Relaxed surfaces of La5Ru19P12 (P-62m)

Miller indices refer to the conventional cell with roughly a = 12.7 Å, c = 4.0 Å. A slab's termination, or an adsorbate's site, needn't be the most stable one. Unless it was free, the lattice is the bulk crystal's, which may come from another functional.

A (10-10) slab (5 La, 12 P and 19 Ru atoms), relaxed in r2SCAN with the first 12 atoms held:
36
Lattice="4.0262 0 0 0 12.6254 0 0 0 25.2211" pbc="T T F"
Ru 2.013 10.819 10.949
P 2.013 8.553 11.138
La 0 6.313 11.465
Ru 2.013 3.886 11.846
P 0 2.383 11.947
Ru 0 12.565 11.965
Ru 0 9.819 12.681
P 2.013 11.788 13.006
Ru 2.013 1.543 13.199
Ru 2.013 7.856 13.375
P 2.013 5.475 13.568
Ru 0 3.506 13.893
La 2.013 10.519 7.741
P 0 2.392 7.761
Ru 2.013 3.424 7.822
Ru 0 12.6 7.884
P 0 7.77 8.155
Ru 0 5.531 8.309
Ru 2.013 7.265 9.175
P 2.013 4.878 9.552
La 2.013 1.124 9.776
Ru 0 3.457 9.891
P 0 11.465 9.872
Ru 0 9.151 9.956
P 0 8.695 14.618
Ru 0 6.292 14.693
Ru 2.013 10.18 14.689
La 0 0.007 15.115
P 2.013 2.286 15.363
Ru 2.013 4.547 15.658
Ru 0 2.701 16.548
Ru 0 10.017 16.625
P 0 5.074 16.702
La 2.013 7.523 16.739
P 2.013 11.139 16.847
Ru 2.013 0.899 17.173

A (10-10) slab (5 La, 12 P and 19 Ru atoms), relaxed in r2SCAN with the first 22 atoms held:
36
Lattice="4.0262 0 0 0 12.6254 0 0 0 25.2211" pbc="T T F"
Ru 2.013 0.899 6.798
P 2.013 11.139 7.124
La 2.013 7.523 7.232
P 0 5.074 7.269
Ru 0 10.017 7.346
Ru 0 2.701 7.424
Ru 2.013 4.547 8.313
P 2.013 2.286 8.608
La 0 0.007 8.856
Ru 0 6.292 9.279
Ru 2.013 10.18 9.282
P 0 8.695 9.353
Ru 0 3.506 10.078
P 2.013 5.475 10.403
Ru 2.013 7.856 10.596
Ru 2.013 1.543 10.772
P 2.013 11.788 10.965
Ru 0 9.819 11.29
P 0 2.383 12.024
Ru 0 12.565 12.006
Ru 2.013 3.886 12.125
La 0 6.313 12.506
P 2.013 8.607 12.787
Ru 2.013 10.843 13.02
Ru 0 9.176 14.008
Ru 0 3.465 14.078
P 0 11.484 14.105
La 2.013 1.14 14.198
P 2.013 4.893 14.416
Ru 2.013 7.291 14.766
Ru 0 5.551 15.649
P 0 7.786 15.791
Ru 2.013 3.443 16.147
Ru 0 12.617 16.093
P 0 2.411 16.212
La 2.013 10.53 16.228

A (10-10) slab with H added as an adsorbate (1 H, 10 La, 24 P and 38 Ru atoms), relaxed in r2SCAN with the first 44 atoms held:
73
Lattice="8.0523 0 0 0 12.6254 0 0 0 25.2211" pbc="T T F"
Ru 2.013 0.899 6.798
Ru 6.039 0.899 6.798
P 2.013 11.139 7.124
P 6.039 11.139 7.124
La 2.013 7.523 7.232
La 6.039 7.523 7.232
P 0 5.074 7.269
P 4.026 5.074 7.269
Ru 0 10.017 7.346
Ru 4.026 10.017 7.346
Ru 0 2.701 7.424
Ru 4.026 2.701 7.424
Ru 2.013 4.547 8.313
Ru 6.039 4.547 8.313
P 2.013 2.286 8.608
P 6.039 2.286 8.608
La 0 0.007 8.856
La 4.026 0.007 8.856
Ru 0 6.292 9.279
Ru 4.026 6.292 9.279
Ru 2.013 10.18 9.282
Ru 6.039 10.18 9.282
P 0 8.695 9.353
P 4.026 8.695 9.353
Ru 0 3.506 10.078
Ru 4.026 3.506 10.078
P 2.013 5.475 10.403
P 6.039 5.475 10.403
Ru 2.013 7.856 10.596
Ru 6.039 7.856 10.596
Ru 2.013 1.543 10.772
Ru 6.039 1.543 10.772
P 2.013 11.788 10.965
P 6.039 11.788 10.965
Ru 0 9.819 11.29
Ru 4.026 9.819 11.29
P 0 2.383 12.024
P 4.026 2.383 12.024
Ru 0 12.565 12.006
Ru 4.026 12.565 12.006
Ru 2.013 3.886 12.125
Ru 6.039 3.886 12.125
La 0 6.313 12.506
La 4.026 6.313 12.506
P 2.018 8.617 12.781
P 6.032 8.617 12.781
Ru 2.016 10.852 13.029
Ru 6.036 10.852 13.029
Ru 4.026 3.529 14.045
Ru 4.025 9.187 14.003
Ru 8.051 9.161 13.979
Ru 0 3.478 14.078
P 0 11.472 14.129
La 1.999 1.127 14.199
La 6.053 1.127 14.199
P 4.026 11.508 14.166
P 2.014 4.9 14.426
P 6.037 4.901 14.426
Ru 2.012 7.293 14.757
Ru 6.039 7.293 14.758
Ru 4.026 5.577 15.65
Ru 0 5.551 15.658
P 0 7.788 15.782
P 4.025 7.805 15.783
Ru 0 0.022 16.08
P 4.026 2.281 16.062
Ru 2.056 3.432 16.137
Ru 5.996 3.432 16.137
P 0 2.474 16.219
La 1.996 10.427 16.239
La 6.054 10.426 16.238
Ru 4.025 12.586 16.235
H 4.022 11.23 17.361

A (10-10) slab with H added as an adsorbate (1 H, 10 La, 24 P and 38 Ru atoms), relaxed in r2SCAN with the first 48 atoms held:
73
Lattice="8.0523 0 0 0 12.6254 0 0 0 25.2211" pbc="T T F"
P 0 2.392 6.511
P 4.026 2.392 6.511
La 2.013 10.519 6.491
La 6.039 10.519 6.491
Ru 2.013 3.424 6.572
Ru 6.039 3.424 6.572
Ru 0 12.6 6.634
Ru 4.026 12.6 6.634
P 0 7.77 6.905
P 4.026 7.77 6.905
Ru 0 5.531 7.059
Ru 4.026 5.531 7.059
Ru 2.013 7.265 7.925
Ru 6.039 7.265 7.925
P 2.013 4.878 8.302
P 6.039 4.878 8.302
La 2.013 1.124 8.526
La 6.039 1.124 8.526
Ru 0 3.457 8.641
Ru 4.026 3.457 8.641
P 0 11.465 8.622
P 4.026 11.465 8.622
Ru 0 9.151 8.706
Ru 4.026 9.151 8.706
Ru 2.013 10.819 9.699
Ru 6.039 10.819 9.699
P 2.013 8.553 9.888
P 6.039 8.553 9.888
La 0 6.313 10.215
La 4.026 6.313 10.215
Ru 2.013 3.886 10.596
Ru 6.039 3.886 10.596
P 0 2.383 10.697
P 4.026 2.383 10.697
Ru 0 12.565 10.715
Ru 4.026 12.565 10.715
Ru 0 9.819 11.431
Ru 4.026 9.819 11.431
P 2.013 11.788 11.756
P 6.039 11.788 11.756
Ru 2.013 1.543 11.949
Ru 6.039 1.543 11.949
Ru 2.013 7.856 12.125
Ru 6.039 7.856 12.125
P 2.013 5.475 12.318
P 6.039 5.475 12.318
Ru 0 3.506 12.643
Ru 4.026 3.506 12.643
Ru 0 6.295 13.439
Ru 4.026 6.292 13.443
P 0 8.691 13.367
P 4.026 8.693 13.369
Ru 2.012 10.179 13.433
Ru 6.041 10.179 13.433
La 4.026 0.001 13.838
La 0 12.616 13.85
P 2.016 2.27 14.145
P 6.037 2.27 14.145
Ru 2.014 4.542 14.407
Ru 6.038 4.542 14.407
Ru 0 2.731 15.314
Ru 4.026 2.702 15.296
P 0 5.088 15.448
P 4.026 5.074 15.448
Ru 0 10.004 15.38
Ru 4.026 10.02 15.379
La 2.015 7.518 15.487
La 6.037 7.518 15.487
P 2.011 11.121 15.582
P 6.041 11.121 15.582
Ru 1.992 0.841 15.957
Ru 6.06 0.841 15.957
H 0 1.195 16.258
